Relaxed point defects in Cd2GeTe4 (I-4)

Each is one defect in a periodic cell, named by the atoms that it adds and removes. Nearby atoms may have rearranged, and its site needn't be the most stable one. Unless it was free, the lattice is the bulk crystal's, which may come from another functional.

One Te vacancy (Cd18Ge9Te35), relaxed in r2SCAN:
62
Lattice="0 0 -12.314 9.296 -9.296 -6.157 -18.5921 0 12.314" pbc="T T T"
Te 7.703 -8.133 -13.884
Cd 6.199 -6.276 -12.381
Ge 3.082 -9.289 -12.317
Cd -0.012 -6.204 -12.304
Ge 3.069 -3.131 -12.301
Te -1.856 -7.703 -10.673
Te 4.329 -7.686 -10.685
Te 1.798 -4.703 -10.662
Te -1.828 -1.455 -10.648
Cd 0.008 -3.051 -9.166
Te 1.578 -7.467 -7.795
Te -4.566 -7.403 -7.776
Te -1.626 -4.923 -7.778
Te 4.565 -4.947 -7.807
Te -4.61 -1.259 -7.785
Cd 2.998 -3.078 -6.263
Cd 3.087 -9.292 -6.165
Ge -0.021 -6.195 -6.165
Ge 6.169 -6.2 -6.177
Cd -9.317 -9.262 -6.132
Ge -6.227 -6.181 -6.13
Cd -3.028 -3.016 -6.118
Te -11.14 -4.612 -4.551
Te -7.483 -1.619 -4.554
Te -1.216 -1.524 -4.555
Te -7.445 -7.823 -4.508
Te -1.269 -7.81 -4.526
Te 4.918 -7.809 -4.542
Te -4.928 -4.567 -4.544
Te 1.242 -4.592 -4.546
Cd -9.411 -6.321 -3.072
Cd -3.104 -6.189 -3.11
Cd 3.071 -6.207 -3.104
Cd -3.118 -0.054 -3.145
Cd -9.306 -0.028 -3.078
Te -7.793 -4.365 -1.72
Te -4.737 -8.042 -1.637
Te 1.468 -8.036 -1.631
Te -13.922 -4.38 -1.626
Te -1.501 -4.372 -1.612
Te -10.918 -1.865 -1.631
Te -4.723 -1.851 -1.616
Te 1.425 -1.859 -1.626
Cd -5.835 -5.801 -0.361
Ge -9.316 -3.125 0.012
Ge -3.062 -3.037 0.01
Cd -12.376 -0.016 0.01
Ge -9.056 -8.952 0.257
Te -10.511 -4.813 1.605
Te -14.2 -1.537 1.609
Te -8.055 -1.504 1.618
Te -4.33 -4.639 1.664
Cd -12.363 -3.187 3.043
Cd -6.242 -3.084 3.123
Te -10.84 -7.5 4.518
Te -7.831 -4.978 4.507
Te -10.819 -1.276 4.503
Te -17.058 -1.206 4.569
Cd -9.315 -3.121 6.131
Ge -12.396 0.001 6.156
Te -13.677 -1.66 7.715
Cd -15.171 -0.271 9.621
